Relaxed point defects in Bi2OS2 (P4/nmm)

Each is one defect in a periodic cell, named by the atoms that it adds and removes. Nearby atoms may have rearranged, and its site needn't be the most stable one. Unless it was free, the lattice is the bulk crystal's, which may come from another functional.

One interstitial Mg atom (Bi32MgO16S32), relaxed in r2SCAN+rVV10:
81
Lattice="7.896 7.896 0 -7.896 7.896 0 0 0 13.9119" pbc="T T T"
O -2.929 2.933 0.03
O 4.973 6.868 0.03
O 2.985 8.842 0.036
O 6.943 8.837 0.034
O 1.002 10.829 0.049
O -0.965 12.819 0.048
O 0.991 14.776 0.043
O 0.974 2.93 0.132
O -4.912 4.916 0.059
O -0.949 4.898 0.06
O 2.987 4.94 0.136
O -2.911 6.866 0.054
O 1.018 6.865 0.054
O -4.912 8.804 0.137
O -0.95 8.826 0.058
O -2.892 10.83 0.127
Bi -2.94 4.873 1.303
Bi -6.914 8.811 1.343
Bi -2.894 8.809 1.343
Bi 1.042 8.853 1.301
Bi 4.947 8.862 1.279
Bi -2.896 12.825 1.342
Bi 1.031 12.78 1.304
Bi 0.983 4.928 1.359
S -4.926 10.832 2.525
S -0.991 6.905 2.636
S 2.98 6.937 2.648
S 2.971 10.837 2.642
S -0.977 14.79 2.633
S -1.023 2.932 2.65
S -4.921 6.861 2.671
S -0.949 10.834 2.667
Bi 2.94 2.992 5.097
Bi -1.02 6.945 5.15
Bi 6.902 6.924 5.14
Bi -1.022 2.99 5.154
Bi -4.94 6.915 5.174
Bi 2.943 6.954 5.152
Bi -0.986 10.874 5.171
Bi 2.951 10.874 5.163
S 0.932 1.016 5.433
S 0.874 5.032 5.363
S 4.89 4.981 5.42
S -3.018 4.958 5.53
S 0.93 8.915 5.528
S 4.884 8.917 5.523
S 0.937 12.861 5.529
S -3.063 8.964 5.556
S 2.703 3.234 7.88
S -1.051 2.994 8.412
S -1.122 7.019 8.417
S 2.884 6.986 8.416
S 6.863 6.966 8.399
S -4.989 6.945 8.465
S -1.08 10.911 8.457
S 2.902 10.892 8.471
Bi 0.932 1.033 8.638
Bi 4.887 5.004 8.627
Bi 0.879 5.055 8.648
Bi -2.991 4.994 8.86
Bi 0.923 8.927 8.862
Bi 4.89 8.935 8.861
Bi -3.091 9.006 8.856
Bi 0.955 12.859 8.878
Bi -4.715 10.641 11.078
S 1.112 4.814 11.185
S -6.887 8.861 11.197
S -2.936 12.812 11.186
S -2.934 4.908 11.36
S -2.785 8.701 11.377
S 1.013 8.859 11.361
S 4.949 8.874 11.356
S 1.01 12.806 11.368
Bi -0.876 2.931 12.739
Bi 2.981 6.788 12.739
Bi -0.945 6.857 12.741
Bi 3 10.81 12.681
Bi -0.958 14.769 12.733
Bi -4.9 6.909 12.77
Bi -0.994 10.814 12.769
Mg -4.913 10.826 13.843

One interstitial Mg atom (Bi32MgO16S32, charge +1, atomic moments summing to 0.7 μB), loosely relaxed in r2SCAN+rVV10:
81
Lattice="7.896 7.896 0 -7.896 7.896 0 0 0 13.9119" pbc="T T T"
O -2.944 2.953 0.031
O -4.928 4.942 0.039
O -0.972 4.946 0.043
O -2.936 6.91 0.035
O 0.975 6.895 0.037
O 4.959 6.892 0.036
O -0.985 8.858 0.041
O 2.969 8.862 0.039
O 6.924 8.857 0.041
O 0.983 10.85 0.031
O -0.986 12.84 0.042
O 0.975 14.804 0.036
Mg -4.934 10.848 0.05
O -2.921 10.85 0.139
O 0.953 2.954 0.151
O 2.966 4.965 0.154
O -4.93 8.836 0.153
Bi -2.971 4.901 1.293
Bi -2.904 8.825 1.346
Bi 1.019 8.891 1.294
Bi 4.927 8.891 1.293
Bi 1.019 12.799 1.295
Bi -2.901 12.865 1.349
Bi 0.946 4.973 1.356
Bi -6.947 8.821 1.354
S -1.039 2.956 2.647
S 2.953 2.955 2.617
S -4.936 6.856 2.647
S -0.988 6.906 2.632
S 2.961 6.953 2.647
S -0.941 10.852 2.644
S 2.962 10.852 2.626
S -0.989 14.801 2.632
Bi -1.021 2.968 5.149
Bi 2.954 2.968 5.146
Bi -4.942 6.881 5.148
Bi -0.985 6.911 5.137
Bi 2.954 6.939 5.148
Bi 6.91 6.91 5.137
Bi -0.955 10.864 5.145
Bi 2.957 10.865 5.147
S 0.95 0.987 5.444
S 0.951 4.945 5.446
S -2.988 8.889 5.448
S -2.993 4.938 5.524
S 4.906 4.94 5.451
S 0.958 8.887 5.521
S 4.901 8.894 5.521
S 0.956 12.842 5.524
S 2.898 2.968 8.119
S -1.025 2.968 8.426
S -4.969 6.915 8.423
S -1.023 6.92 8.411
S 2.927 6.917 8.425
S 6.871 6.913 8.412
S -1.019 10.863 8.417
S 2.931 10.863 8.458
Bi 0.945 0.959 8.643
Bi 0.944 4.969 8.644
Bi 4.964 4.974 8.642
Bi -2.931 8.851 8.643
Bi -2.987 4.926 8.868
Bi 0.996 8.899 8.866
Bi 4.909 8.899 8.869
Bi 0.997 12.823 8.864
S 1.009 4.919 11.201
S -6.89 8.889 11.2
S -2.942 8.87 11.201
Bi -4.895 10.845 11.187
S -2.946 12.833 11.201
S -2.954 4.923 11.359
S 1.006 8.884 11.358
S 4.942 8.885 11.359
S 1.005 12.821 11.357
Bi -0.979 6.898 12.732
Bi 2.973 10.844 12.673
Bi -0.978 14.794 12.731
Bi -0.915 2.95 12.759
Bi 2.968 6.837 12.76
Bi -4.928 6.955 12.759
Bi -1.032 10.846 12.759

One interstitial Mg atom (Bi64MgO32S64, charge +2), relaxed in r2SCAN+rVV10:
161
Lattice="-15.792 0 0 0 -15.792 0 -7.896 -7.896 13.9119" pbc="T T T"
O -12.833 -14.823 0.074
O -14.826 -12.832 0.08
Mg -12.835 -12.829 0.138
O -10.842 -12.831 0.073
O -12.833 -10.837 0.08
Bi -6.891 -14.801 1.247
Bi -2.98 -14.8 1.246
Bi -6.891 -10.864 1.246
Bi -2.98 -10.863 1.246
Bi -14.802 -6.89 1.247
Bi -10.864 -6.891 1.246
Bi -6.907 -6.907 1.231
Bi -2.965 -6.907 1.232
Bi -14.801 -2.98 1.246
Bi -10.863 -2.98 1.246
Bi -6.907 -2.965 1.232
Bi -2.965 -2.965 1.232
Bi -14.875 -14.876 1.293
Bi -10.789 -14.874 1.289
Bi -14.876 -10.786 1.296
Bi -10.788 -10.788 1.292
S -16.791 -16.796 2.585
S -12.827 -16.819 2.606
S -8.866 -16.796 2.582
S -4.934 -16.778 2.569
S -16.814 -12.834 2.609
S -8.843 -12.835 2.605
S -4.933 -12.834 2.577
S -16.793 -8.869 2.581
S -8.867 -8.872 2.584
S -4.933 -8.89 2.568
S -12.829 -8.847 2.608
S -16.773 -4.937 2.569
S -12.828 -4.937 2.577
S -8.886 -4.937 2.569
S -4.935 -4.936 2.57
S -12.826 -12.836 2.656
Bi -4.936 -4.934 5.046
Bi -16.769 -16.767 5.095
Bi -12.831 -16.788 5.108
Bi -8.892 -16.769 5.093
Bi -4.935 -16.753 5.083
Bi -16.79 -12.83 5.11
Bi -8.873 -12.83 5.108
Bi -4.935 -12.83 5.095
Bi -16.769 -8.892 5.091
Bi -12.831 -8.871 5.11
Bi -8.894 -8.893 5.094
Bi -4.936 -8.908 5.082
Bi -16.754 -4.933 5.083
Bi -12.831 -4.933 5.095
Bi -8.909 -4.933 5.083
Bi -12.831 -12.83 5.171
S -18.755 -18.757 5.429
S -6.903 -18.759 5.442
S -18.754 -6.908 5.436
S -6.906 -6.907 5.428
S -14.805 -18.755 5.467
S -10.854 -18.755 5.467
S -18.753 -14.808 5.468
S -14.805 -14.807 5.468
S -10.854 -14.808 5.472
S -6.906 -14.807 5.467
S -18.754 -10.856 5.466
S -14.804 -10.857 5.47
S -10.855 -10.857 5.468
S -6.906 -10.857 5.467
S -14.806 -6.908 5.466
S -10.854 -6.908 5.467
S -16.761 -16.76 8.421
S -12.83 -16.772 8.447
S -8.901 -16.76 8.406
S -4.936 -16.771 8.374
S -16.774 -12.829 8.448
S -12.831 -12.83 8.423
S -8.889 -12.831 8.446
S -4.935 -12.831 8.427
S -16.761 -8.901 8.403
S -12.833 -8.888 8.448
S -8.901 -8.901 8.419
S -4.935 -8.889 8.37
S -16.772 -4.935 8.371
S -12.831 -4.934 8.427
S -8.89 -4.934 8.372
S -4.935 -4.935 8.547
Bi -18.665 -18.667 8.598
Bi -6.994 -18.669 8.62
Bi -18.666 -6.996 8.603
Bi -6.995 -6.997 8.596
Bi -14.783 -18.759 8.806
Bi -10.877 -18.759 8.803
Bi -18.757 -14.786 8.807
Bi -14.794 -14.796 8.795
Bi -10.865 -14.798 8.801
Bi -6.904 -14.786 8.803
Bi -18.758 -10.879 8.803
Bi -14.795 -10.868 8.8
Bi -10.866 -10.868 8.795
Bi -6.904 -10.879 8.805
Bi -14.783 -6.905 8.802
Bi -10.877 -6.906 8.806
Bi -20.719 -20.735 11.181
S -18.763 -18.76 11.152
S -6.904 -18.759 11.169
S -18.759 -6.903 11.158
S -6.903 -6.9 11.151
S -14.806 -18.76 11.307
S -10.856 -18.758 11.305
S -18.765 -14.803 11.307
S -14.803 -14.799 11.301
S -10.861 -14.8 11.305
S -6.904 -14.805 11.306
S -18.764 -10.854 11.305
S -14.803 -10.859 11.305
S -10.863 -10.859 11.301
S -6.903 -10.855 11.306
S -14.808 -6.899 11.305
S -10.859 -6.899 11.307
Bi -12.829 -20.728 12.638
Bi -12.831 -16.783 12.636
Bi -20.728 -12.833 12.638
Bi -16.782 -12.832 12.636
Bi -8.881 -12.832 12.636
Bi -12.83 -8.881 12.636
Bi -16.821 -20.728 12.718
Bi -8.837 -20.726 12.719
Bi -20.729 -16.825 12.719
Bi -16.751 -16.751 12.661
Bi -8.911 -16.751 12.662
Bi -12.831 -12.831 12.65
Bi -16.749 -8.913 12.662
Bi -8.912 -8.913 12.661
Bi -20.728 -8.842 12.717
O -16.777 -22.72 13.905
O -12.831 -22.702 13.896
O -8.885 -22.721 13.906
O -14.816 -20.728 13.904
O -10.845 -20.727 13.905
O -12.831 -18.754 13.896
O -16.778 -18.736 13.905
O -8.885 -18.735 13.907
O -22.72 -16.777 13.907
O -18.734 -16.778 13.905
O -14.807 -16.773 13.891
O -10.856 -16.773 13.892
O -20.728 -14.818 13.905
O -16.774 -14.808 13.891
O -12.832 -14.805 13.896
O -8.89 -14.806 13.892
O -22.701 -12.831 13.896
O -18.753 -12.831 13.896
O -14.804 -12.831 13.895
O -10.858 -12.831 13.896
O -16.774 -10.856 13.891
O -12.832 -10.859 13.896
O -8.89 -10.856 13.891
O -20.728 -10.846 13.904
O -22.719 -8.885 13.905
O -18.734 -8.885 13.904
O -14.806 -8.889 13.891
O -10.855 -8.89 13.891
